Relaxed surfaces of CrWO4 (C2/m)

Miller indices refer to the conventional cell with roughly a = 9.3 Å, b = 5.8 Å, c = 4.7 Å, beta = 91.9°. A slab's termination, or an adsorbate's site, needn't be the most stable one. Unless it was free, the lattice is the bulk crystal's, which may come from another functional.

A (40-1) slab (12 Cr, 48 O and 12 W atoms), relaxed in r2SCAN:
72
Lattice="5.7913 0 0 -2.8957 10.2723 0 0 0 28.0766" pbc="T T F"
O 3.353 5.373 7.544
O 0.524 5.388 7.681
O -0.964 7.616 7.781
O 1.778 7.81 8.071
Cr 0.251 8.945 8.261
W -1.011 5.985 8.547
W 1.978 6.165 8.757
O -0.915 4.201 9.495
O -2.217 9.929 9.533
O 2.04 4.264 9.561
O 0.66 10.024 9.75
O 0.495 6.512 10.023
O 3.49 6.523 9.991
Cr 0.584 3.155 10.055
Cr 3.468 3.164 10.216
O 2.017 1.87 10.392
O 4.954 1.854 10.403
W 5.162 0.029 10.941
W 1.968 0.048 10.99
O -0.86 8.464 11.482
O 2.062 8.46 11.458
O 0.592 3.727 11.816
Cr 0.591 7.225 11.905
Cr 3.501 7.167 11.86
O 3.498 3.782 11.998
O 3.537 0.43 12.184
O 0.632 0.503 12.376
O -0.828 5.97 12.438
O 2.024 5.966 12.413
W -0.732 4.227 13.196
W 1.927 4.228 13.193
O 2.049 2.407 13.73
O 4.968 2.407 13.741
O 3.49 7.82 13.694
O 0.603 7.891 13.857
Cr 3.512 1.099 14.031
Cr 0.616 1.168 14.232
O 3.49 4.659 14.399
O -0.844 10.131 14.517
O 2.071 10.133 14.526
O 0.603 4.714 14.575
W -0.966 8.314 15.069
W 2.159 8.31 15.069
O -0.868 6.572 15.826
O 2.063 6.574 15.849
O 3.524 1.768 15.883
O 0.639 1.833 16.08
Cr 3.498 5.32 16.328
O 0.593 8.743 16.273
Cr 0.59 5.363 16.422
O -2.296 8.84 16.434
O -0.846 4.075 16.778
O 2.048 4.08 16.804
W 2.261 2.239 17.318
W 4.856 2.22 17.273
O 2.073 0.416 17.871
O 4.893 0.399 17.872
Cr 0.58 9.333 18.067
O 3.493 5.997 18.241
Cr -2.324 9.43 18.188
O 0.495 6.05 18.264
O 0.655 2.504 18.518
O 3.568 2.631 18.722
O 2.02 8.271 18.695
O -0.893 8.339 18.767
W 2.02 6.39 19.522
W -0.983 6.53 19.677
Cr 0.278 3.592 20.011
O 1.799 4.731 20.176
O -0.963 4.91 20.468
O 0.542 7.111 20.591
O 3.375 7.185 20.696

A (11-2) slab (12 Cr, 48 O and 12 W atoms), relaxed in r2SCAN:
72
Lattice="5.4735 0 0 -0.7856 10.8022 0 0 0 27.3578" pbc="T T F"
O 0.646 1.524 8.092
O 4.816 6.137 8.173
O 4.666 9.804 8.453
Cr 4.612 7.884 8.57
O 3.198 3.393 8.825
W 4.805 2.672 8.942
O 1.77 10.139 9.088
W 0.992 0.173 9.374
O 0.566 3.933 9.358
O 0.682 7.715 9.619
Cr 0.402 5.835 9.652
O 3.369 7.914 9.943
O 4.672 1.229 10.089
O 1.981 1.593 10.477
Cr 2.123 3.537 10.544
O 2.111 5.53 10.629
W 1.804 8.834 10.729
O 0.087 9.99 11.06
O 4.76 5.697 11.181
W 3.114 6.83 11.614
O 2.796 10.162 11.633
Cr 3.471 1.299 11.72
O 3.66 3.265 11.721
O 0.946 3.512 12.089
O 1.481 7.73 12.312
O 4.288 7.994 12.622
Cr 4.407 9.945 12.702
O 5.126 1.117 12.813
W 4.796 4.439 12.772
O 3.176 5.555 13.196
O 2.324 1.255 13.313
W 0.711 2.397 13.723
O 0.369 5.716 13.694
Cr 0.307 7.686 13.849
O 0.456 9.647 13.913
O 3.236 9.881 14.259
O 4.546 3.322 14.38
O 1.853 3.554 14.725
Cr 2.002 5.516 14.79
W 2.382 0.002 14.917
O 1.941 7.486 14.944
O 0.768 1.144 15.327
O 4.607 7.647 15.443
O 3.44 1.283 15.827
Cr 3.376 3.256 15.937
W 2.985 8.764 15.866
O 3.494 5.208 16.017
O 0.827 5.472 16.325
O 1.362 9.689 16.551
Cr 5.095 1.1 16.921
O 4.12 9.936 16.92
O 4.985 3.039 17.008
W 4.669 6.372 17.024
O 3.022 7.504 17.457
O 2.222 3.212 17.577
W 0.504 4.368 17.909
O 0.198 7.673 18.009
Cr 0.185 9.665 18.096
O 1.112 0.807 18.163
O 3.895 1.169 18.552
O 4.416 5.29 18.698
O 1.628 5.487 19.017
Cr 1.907 7.367 18.986
W 2.103 2.226 19.265
O 1.742 9.27 19.281
O 0.54 3.063 19.551
W 2.976 10.529 19.702
O 4.583 9.81 19.815
Cr 3.17 5.318 20.068
O 3.117 3.399 20.184
O 2.448 0.878 20.55
O 2.964 7.066 20.465

A (312) slab (14 Cr, 56 O and 14 W atoms), relaxed in r2SCAN:
84
Lattice="7.2873 0 0 -0.3925 9.8429 0 0 0 26.6378" pbc="T T F"
O 4.761 7.365 6.677
O 2.143 9.217 7.404
O 1.718 3.882 7.62
Cr 6.068 6.202 7.647
O 6.088 2.418 7.806
W 3.746 8.22 7.874
O 4.794 0.146 8.153
O 0.45 6.252 8.537
Cr 6.596 0.892 8.604
O 4.969 5.032 8.62
W 2.917 0.718 8.735
O 1.176 1.456 8.761
O 3.588 2.465 9.009
Cr 5.424 3.265 9.288
W 1.73 3.452 9.264
O 6.658 8.977 9.444
O 3.612 7.412 9.479
O -0.113 3.906 9.773
O 2.567 5.068 10.036
W 0.698 5.643 10.241
O 5.938 1.529 10.286
Cr 4.364 5.743 10.307
O 2.925 0.057 10.421
O 6.136 6.518 10.638
O 1.23 7.489 10.912
O 4.825 4.053 11.09
W 6.712 8.336 11.126
O 1.837 2.612 11.246
Cr 3.016 8.185 11.254
O 4.812 8.92 11.468
O 0.628 0.208 11.829
W 6.067 0.747 12.014
O 3.676 6.54 12.032
Cr 2.368 1.005 12.112
O 0.618 5.116 12.124
O 4.219 1.715 12.347
O 6.61 2.703 12.66
W 4.864 3.445 12.843
Cr 1.221 3.441 12.895
O 2.533 9.062 12.899
O 6.756 7.68 13.02
O 3.09 4.195 13.21
O 5.436 5.151 13.516
O 1.776 1.756 13.765
Cr -0.028 5.954 13.822
O 5.978 0.341 13.862
W 3.61 6.09 13.871
O 1.759 6.674 14.078
O 4.463 7.771 14.448
O 0.604 4.233 14.613
O 4.82 2.833 14.724
W 2.595 8.375 14.655
Cr 6.282 8.427 14.692
O 0.807 9.249 14.974
O 3.514 0.371 15.3
Cr 5.328 1.17 15.504
O 6.744 6.779 15.502
W 1.681 1.205 15.639
O 3.704 5.386 15.617
O 7.193 1.841 15.756
O 2.445 2.887 16.112
Cr 4.242 3.699 16.311
O 5.602 9.389 16.373
W 0.545 3.781 16.474
O 2.592 7.796 16.494
O 5.987 4.423 16.656
O 1.4 5.442 17.073
O 4.799 1.988 17.28
O 1.749 0.487 17.356
W 6.847 5.998 17.538
Cr 3.163 6.159 17.476
O 5.032 6.972 17.811
O 0.043 7.893 17.967
O 0.592 2.933 18.073
Cr 1.946 8.511 18.126
W 5.478 8.811 18.08
O 3.755 4.361 18.251
O 3.788 9.247 18.483
W 3.912 2.625 18.779
O 2.48 6.998 18.935
Cr 0.854 1.403 19.093
O 6.806 5.4 19.126
O 6.717 0.096 19.22
O 2.619 1.936 19.778

A (31-1) slab (10 Cr, 40 O and 10 W atoms), relaxed in r2SCAN:
60
Lattice="7.087 0 0 0.595 7.4089 0 0 0 26.9266" pbc="T T F"
O 6.827 3.995 7.411
O 5.841 1.664 7.645
Cr 1.62 3.536 7.992
O 3.534 2.842 8.116
W 5.315 3.588 8.32
O 4.769 5.217 8.738
O 0.563 6.624 8.681
O 1.166 1.669 8.794
W 6.551 0.867 9.098
Cr 2.946 1.257 9.422
O 4.716 0.465 9.621
O 1.821 4.389 9.697
O 5.906 2.966 9.899
O 2.959 6.934 10.094
Cr 4.744 6.208 10.452
W 1.283 6.043 10.589
O 6.549 5.492 10.862
O 7.08 0.574 10.982
O 2.957 2.11 11.111
O 4.125 4.576 11.327
W 2.317 3.984 11.613
Cr 5.898 3.893 11.777
O 0.613 3.17 11.979
O 4.747 7.078 12.163
O 1.785 5.712 12.449
O 5.3 2.166 12.511
Cr 7.12 1.472 12.752
W 3.599 1.42 12.928
O 1.824 0.79 13.221
O 2.971 3.274 13.416
O 5.913 4.801 13.521
O 7.06 7.285 13.717
W 5.286 6.656 14.009
Cr 1.765 6.604 14.186
O 3.585 5.91 14.427
O 7.1 2.364 14.489
O 4.138 0.998 14.775
O 1.184 4.906 14.959
Cr 2.986 4.182 15.161
W 6.567 4.092 15.325
O 4.76 3.5 15.611
O 5.927 5.965 15.827
O 1.209 0.093 15.956
O 2.336 2.584 16.075
W 0.514 2.032 16.348
Cr 4.14 1.868 16.486
O 5.926 1.141 16.843
O 2.978 5.109 17.039
O 7.063 3.687 17.241
O 3.573 0.201 17.317
Cr 5.939 6.819 17.515
W 2.333 7.208 17.84
O 0.631 6.406 18.144
O 4.115 2.859 18.199
O 1.235 1.452 18.257
W 3.569 4.487 18.618
O 5.35 5.233 18.822
Cr 7.265 4.54 18.945
O 3.043 6.411 19.293
O 2.057 4.081 19.527

A (31-2) slab (14 Cr, 56 O and 14 W atoms), relaxed in r2SCAN:
84
Lattice="7.087 0 0 0.6068 9.8321 0 0 0 28.2944" pbc="T T F"
O 6.63 6.782 7.662
O 5.574 9.117 7.772
O 5.351 4.202 8.286
O 1.823 7.883 8.313
Cr 3.712 8.629 8.388
W 7.099 8.598 8.579
O 4.164 6.638 8.683
W 5.84 5.777 8.947
O 4.124 1.778 9.146
O 7.093 0.33 9.156
Cr 2.37 6.107 9.199
O 0.614 5.278 9.414
O 2.955 4.309 9.761
W 4.633 3.359 10.112
O 6.495 7.805 10.065
Cr 1.174 3.683 10.326
O 3.539 9.307 10.253
O 6.481 2.866 10.361
O 1.806 1.903 10.714
O 5.353 5.304 10.756
Cr 7.129 1.105 10.968
W 3.612 1.235 10.953
O 2.399 6.76 10.953
O 5.312 0.408 11.3
O 1.202 9.171 11.665
O 4.112 2.89 11.943
W 2.933 8.413 11.954
Cr 6.482 8.514 12.009
O 1.21 4.341 12.079
O 4.702 7.706 12.168
O 7.159 6.743 12.502
O 2.954 0.303 12.688
Cr 5.373 5.949 12.688
O 7.134 1.77 12.772
W 1.862 6.135 12.778
O 3.554 5.3 13.034
O 5.957 4.214 13.412
W 0.564 3.408 13.763
Cr 4.13 3.558 13.761
O 2.373 7.772 13.764
O 6.504 9.165 13.846
O 2.338 2.761 13.996
O 4.785 1.779 14.312
Cr 2.993 0.983 14.547
W 6.559 1.133 14.545
O 1.227 5.208 14.462
O 5.357 6.601 14.545
O 1.167 0.327 14.896
O 4.177 9.072 15.274
O 7.077 2.771 15.536
W 5.869 8.238 15.53
O 4.17 4.238 15.62
Cr 2.357 8.424 15.62
O 0.571 7.629 15.806
O 3.028 6.667 16.14
O 5.914 0.2 16.229
Cr 1.249 5.859 16.3
O 3.012 1.65 16.366
W 4.797 5.96 16.354
O 6.529 5.202 16.643
O 1.812 4.133 17.009
Cr 7.081 3.436 17.341
W 3.512 3.306 17.355
O 5.331 7.613 17.356
O 5.318 2.638 17.594
O 2.378 9.069 17.552
O 0.643 1.675 17.947
Cr 5.949 0.858 17.982
O 4.192 5.066 18.055
W 2.491 1.182 18.197
O 1.235 6.568 18.244
O 4.169 0.232 18.547
O 7.117 9.095 18.895
Cr 5.36 8.266 19.109
O 3 2.763 19.163
O 7.117 4.211 19.152
W 1.891 8.596 19.361
O 3.567 7.735 19.625
W 0.631 5.774 19.729
Cr 4.019 5.745 19.92
O 1.774 0.339 20.023
O 5.907 6.49 19.995
O 2.157 5.256 20.536
O 1.1 7.591 20.647

A (11-1) slab (8 Cr, 32 O and 8 W atoms), relaxed in r2SCAN:
48
Lattice="5.4735 0 0 2.2782 6.7108 0 0 0 27.665" pbc="T T F"
O 2.426 1.354 7.026
Cr 4.533 6.168 7.66
O 4.824 1.578 7.873
W 3.088 2.716 8.032
O 1.664 3.765 8.042
O 4.336 4.167 7.967
O 5.986 6.128 8.917
O 3.196 6.417 9.376
W 4.946 0.783 9.502
Cr 5.888 4.252 9.47
O 3.093 2.058 9.718
O 5.84 2.369 10.079
O 1.926 4.357 10.727
O 4.739 4.616 10.945
O 4.691 0.28 11.361
Cr 1.839 2.477 11.36
W 3.172 5.679 11.416
O 1.911 0.55 11.774
O 3.456 2.601 12.41
Cr 3.522 0.71 12.911
O 6.143 2.897 12.856
W 4.528 4.129 12.896
O 2.885 5.204 13.277
O 5.687 5.548 13.465
O 4.997 0.796 14.199
O 2.326 1.141 14.388
W 6.157 2.216 14.768
O 4.542 3.448 14.808
Cr 7.163 5.634 14.754
O 1.755 3.744 15.254
O 3.3 5.794 15.89
W 2.039 0.665 16.248
Cr 3.372 3.867 16.304
O 5.994 6.065 16.303
O 5.945 1.729 16.719
O 3.285 1.988 16.937
O 4.844 3.976 17.585
O 2.118 4.287 17.946
Cr 4.797 2.093 18.194
W 5.739 5.562 18.162
O 4.294 6.638 18.288
O 4.699 0.217 18.747
O 3.548 2.58 19.622
W 2.123 3.629 19.633
O 0.876 2.178 19.697
O 5.861 4.766 19.791
Cr 0.678 0.177 20.004
O 2.785 4.991 20.638

A (112) slab (12 Cr, 48 O and 12 W atoms), relaxed in r2SCAN:
72
Lattice="5.4735 0 0 0.5226 10.9504 0 0 0 27.3447" pbc="T T F"
O 3.335 9.513 6.955
O 2.362 4.584 7.091
O 2.081 1.191 7.222
Cr 2.18 8.417 7.659
W 1.856 2.798 7.843
O 4.561 0.756 8.143
O 0.494 7.416 8.132
O 3.25 7.03 8.392
Cr 3.574 10.701 8.39
W 3.131 5.157 8.732
O 3.444 3.161 8.782
O 0.55 2.971 9.079
O 1.899 9.589 9.104
O 4.622 9.441 9.481
O 4.823 5.377 9.604
W 4.948 7.512 9.595
Cr 4.574 1.742 9.663
O 2.01 5.201 10.143
O 2.922 0.871 10.177
O 0.29 0.577 10.636
W 0.77 9.533 10.628
Cr 0.443 4.139 10.732
O 0.985 7.578 10.853
O 3.665 7.4 11.124
O 4.454 3.03 11.27
O 1.667 2.927 11.599
W 1.922 0.952 11.761
Cr 2.173 6.331 11.787
O 2.374 9.895 11.806
O 5.165 9.637 12.211
O 0.545 5.294 12.279
O 3.352 5.017 12.653
Cr 3.583 8.609 12.698
W 3.279 2.995 12.753
O 3.501 1.036 12.957
O 0.721 0.933 13.273
O 2.091 7.471 13.335
O 4.774 7.376 13.603
O 4.885 3.401 13.948
W 4.935 5.418 13.855
Cr 5.232 10.748 13.873
O 2.23 3.143 14.337
O 3.655 9.693 14.381
Cr 0.626 2.062 14.826
W 0.858 7.461 14.815
O 0.977 9.469 14.767
O 1.03 5.479 15.041
O 3.651 5.484 15.253
O 4.613 0.965 15.474
O 1.854 0.825 15.71
Cr 2.28 4.288 15.937
W 2.593 9.835 15.936
O 2.44 7.849 16.067
O 5.246 7.602 16.334
O 0.843 3.098 16.502
Cr 3.662 6.565 16.903
W 3.339 0.91 17.022
O 3.437 3.011 16.994
O 4.124 9.882 17.196
O 4.876 5.158 17.339
O 1.363 9.897 17.426
O 2.105 5.451 17.573
W 5.133 3.338 17.854
Cr 5.458 8.699 18.111
O 4.956 1.416 18.233
O 2.256 0.995 18.443
W 0.617 5.996 18.664
O 4.456 7.074 18.678
Cr 0.589 0.062 18.92
O 1.405 7.545 19.007
O 0.207 4.108 19.454
O 5.55 9.801 19.63

A (421) slab (14 Cr, 56 O and 14 W atoms), relaxed in r2SCAN:
84
Lattice="7.2873 0 0 -3.8536 10.272 0 0 0 25.8286" pbc="T T F"
O 1.375 3.832 7.111
O -1.736 8.483 7.783
O 0.71 0.417 8.288
O -0.973 5.466 8.287
Cr 3.588 8.986 8.438
Cr 5.603 3.866 8.456
O 3.026 7.046 8.576
W -0.22 8.784 8.622
O 5.131 1.958 8.679
W 2.002 3.864 8.702
O 3.839 4.379 8.762
O 1.67 9.49 8.763
O 3.229 0.134 9.434
O 1.178 5.215 9.735
O 1.893 2.456 9.864
W 3.068 5.896 9.933
O 0.053 7.531 9.888
Cr 1.35 0.609 10.01
W 5.092 0.819 10.059
Cr -0.657 5.732 10.134
O -3.075 9.021 10.245
O -1.124 3.85 10.252
O -0.349 1.21 10.612
O 4.852 6.445 10.607
O 4.247 2.132 11.298
O 2.489 7.256 11.276
O 3.108 4.564 11.501
O 1.157 9.748 11.539
W 6.108 2.594 11.734
Cr 2.453 2.755 11.776
Cr 0.679 7.861 11.758
O 1.938 0.837 11.946
W 4.29 7.958 11.852
O 0.018 6.02 12.018
O -1.124 8.465 12.178
O 0.617 3.343 12.263
O 5.566 4.137 12.887
O 3.446 9.333 12.972
O 4.272 6.658 13.225
O 6.149 1.484 13.254
W -1.955 9.852 13.349
Cr 3.755 4.774 13.365
W 0.073 4.85 13.51
Cr 1.651 9.928 13.494
O 3.11 2.946 13.605
O 1.133 8.044 13.634
O 1.96 5.37 13.887
O 3.693 0.293 13.972
O 1.355 1.087 14.596
O -0.757 6.237 14.681
O -1.9 8.683 14.841
O 0.034 3.593 14.913
W 1.116 6.744 15.007
Cr -0.481 1.675 15.082
W 3.151 1.836 15.125
Cr -2.561 6.841 15.101
O 4.249 4.955 15.321
O 2.297 10.138 15.358
O 5.012 2.298 15.561
O 2.916 7.446 15.583
O 2.321 3.22 16.247
O 0.554 8.258 16.251
O 3.095 0.581 16.607
O 1.193 5.681 16.614
Cr -1.224 8.97 16.725
W 4.167 3.611 16.8
Cr 0.622 3.822 16.849
W 2.337 8.806 16.926
O 0.078 1.974 16.995
O -1.935 7.171 16.971
O -3.06 9.488 17.124
O -1.258 4.295 17.425
O 5.42 0.051 18.097
O 3.736 5.213 18.095
W -0.03 0.566 18.156
O 4.128 2.472 18.18
W -1.662 5.918 18.237
O 2.38 7.656 18.283
Cr 3.657 0.564 18.404
Cr 1.817 5.717 18.42
O 1.261 4.013 18.571
O -0.908 9.236 18.571
O -0.146 6.219 19.075
O 0.599 0.599 19.748

A (211) slab (16 Cr, 64 O and 16 W atoms), relaxed in r2SCAN:
96
Lattice="7.4327 0 0 -1.3983 11.936 0 0 0 29.3335" pbc="T T F"
O 0.31 7.037 7.23
O -0.438 11.162 8.125
O 3.859 5.243 8.226
W 0.997 6.677 8.742
O 1.307 4.878 8.989
O 2.626 7.479 8.99
O 4.481 10.806 9.029
O 7.213 1.46 9.067
Cr 0.234 3.201 9.331
Cr 3.415 9.327 9.254
W -1.355 11.602 9.497
O 6.19 4.156 9.634
O 1.807 9.975 9.691
W 3.366 5.449 9.85
O -0.08 7.227 10.075
O 1.798 0.212 10.528
O -0.782 9.92 10.548
O 3.658 3.634 10.565
O 4.907 6.358 10.64
Cr 2.698 1.915 10.731
Cr 5.694 8.184 10.651
O 0.99 2.959 10.992
O 3.971 8.947 10.975
W 5.321 4.504 11.255
W 0.981 10.424 11.309
O 2.226 6.022 11.413
O 6.664 0.088 11.476
Cr 5.1 0.964 12.038
O 5.939 2.756 11.985
O -0.35 5.055 12.018
Cr 0.552 6.813 11.992
O 1.388 8.559 11.979
O 2.723 11.219 11.966
O 3.35 1.782 12.49
O 6.351 7.713 12.53
W 3.033 9.397 12.642
W 0.313 3.285 12.793
O 4.517 4.882 12.964
O 0.16 10.839 12.989
O 0.695 1.441 13.334
Cr 2.85 5.842 13.345
O 3.715 7.621 13.328
O 4.878 9.88 13.328
Cr 5.828 11.631 13.287
O 1.996 4.089 13.367
O 1.102 6.64 13.849
O 5.557 0.627 13.852
W 2.372 2.242 14.08
W 5.505 8.141 14.128
O 6.775 3.744 14.359
O 2.321 9.756 14.356
O 5.881 6.294 14.841
O 3 0.504 14.88
O 4.163 2.763 14.879
Cr 5.028 4.541 14.863
O -0.25 8.942 14.873
Cr 0.651 10.688 14.92
O 3.361 5.502 15.244
O -1.113 11.481 15.219
W 0.132 7.099 15.415
W 4.844 0.986 15.566
O 1.526 2.67 15.678
O 4.528 8.601 15.718
O 6.49 1.825 16.229
Cr -0.107 3.57 16.216
O 0.795 5.329 16.19
O 1.939 7.627 16.222
Cr 2.778 9.419 16.17
O 3.756 11.1 16.241
O 1.214 10.296 16.732
O 5.652 4.362 16.795
W 5.498 11.895 16.899
W 2.557 5.879 16.953
O 3.907 1.436 17.233
O -0.545 7.424 17.216
Cr 5.179 8.468 17.477
Cr 2.184 2.199 17.557
O 2.971 4.025 17.568
O 4.22 6.749 17.643
O 1.227 0.463 17.66
O 6.08 10.172 17.68
O 0.525 3.156 18.133
W 4.511 4.934 18.358
O 6.071 0.407 18.517
O 1.686 6.226 18.573
W 0.401 10.718 18.712
Cr 0.211 7.183 18.877
Cr 4.463 1.057 18.954
O 0.663 8.924 19.141
O 5.253 2.904 19.219
O 6.571 5.506 19.219
O 1.998 11.514 19.179
W 6.882 3.707 19.467
O 4.018 5.139 19.982
O -0.516 11.158 20.084
O 0.137 3.347 20.978

A (33-1) slab (14 Cr, 56 O and 14 W atoms, net moment 0.8 μB), relaxed in r2SCAN:
84
Lattice="5.4735 0 0 2.0151 14.7287 0 0 0 25.5397" pbc="T T F"
O 5.955 3.715 6.514
O 1.594 0.908 6.609
O 7.073 12.904 7.022
Cr 1.564 6.979 7.203
W 2.926 14.082 7.312
O 4.397 12.984 7.449
O 2.663 10.257 7.484
O 5.393 10.52 7.453
O 3.234 7.582 7.73
Cr 2.892 1.767 7.828
W 4.161 9.338 7.936
O 5.804 7.983 8.032
W 5.69 3.95 8.194
O 4.319 5.111 8.193
O 1.6 5.473 8.212
Cr 6.876 11.402 8.423
O 4.626 2.398 8.593
O 1.813 2.922 8.909
O 3.206 0.312 9.044
O 2.503 14.7 9.052
Cr 3.111 6.15 9.264
W 4.138 13.48 9.395
O 2.901 12.038 9.549
O 4.089 9.576 9.79
O 6.83 9.951 9.811
O 5.696 12.428 9.806
W 5.738 8.404 9.967
Cr 4.728 1.021 10.069
O 4.633 6.882 10.239
O 5.881 4.305 10.386
O 1.864 7.309 10.43
O 3.1 4.715 10.581
W 1.935 3.225 10.93
Cr 2.906 10.615 10.904
O 0.797 1.709 11.13
O 3.545 2.019 11.178
O 4.046 13.881 11.351
Cr 4.716 5.343 11.506
O 6.729 14.313 11.454
O 4.501 11.235 11.915
W 5.659 12.791 11.88
O 5.732 8.692 11.992
O 1.759 11.609 12.027
O 2.973 9.122 12.19
Cr 0.721 0.305 12.493
W 1.834 7.598 12.456
O 6.2 6.048 12.603
O 3.489 6.408 12.657
O 1.862 3.676 12.848
O 4.637 3.941 12.844
W 3.417 2.433 13.082
Cr 4.545 9.75 13.155
O 2.204 1.033 13.536
O 4.922 1.359 13.615
O 5.42 13.276 13.807
O 2.726 13.544 13.788
Cr 0.637 4.603 13.921
W 7.014 12.065 13.906
O 6.016 10.459 14.281
O 3.331 10.901 14.278
W 3.215 6.904 14.445
O 1.629 8.066 14.401
O 4.387 8.37 14.666
O 3.539 2.998 15.049
O 4.84 5.693 14.956
Cr 4.077 14.324 14.964
O 2.036 5.577 15.148
O 0.712 3.227 15.397
Cr 6.034 9.077 15.699
W 4.908 1.856 15.902
O 0.478 0.299 16.029
O 3.358 0.632 15.991
O 1.829 12.211 15.999
W 3.424 11.057 16.095
O 4.379 12.803 16.218
Cr 2.442 3.982 16.379
Cr 6.262 13.728 16.4
O 2.22 9.738 16.493
W 5.432 5.772 16.742
O 4.852 10.235 16.777
O 5.757 7.503 16.961
O 3.863 5.299 17.38
O 4.709 2.39 17.516
O 1.174 4.797 17.608
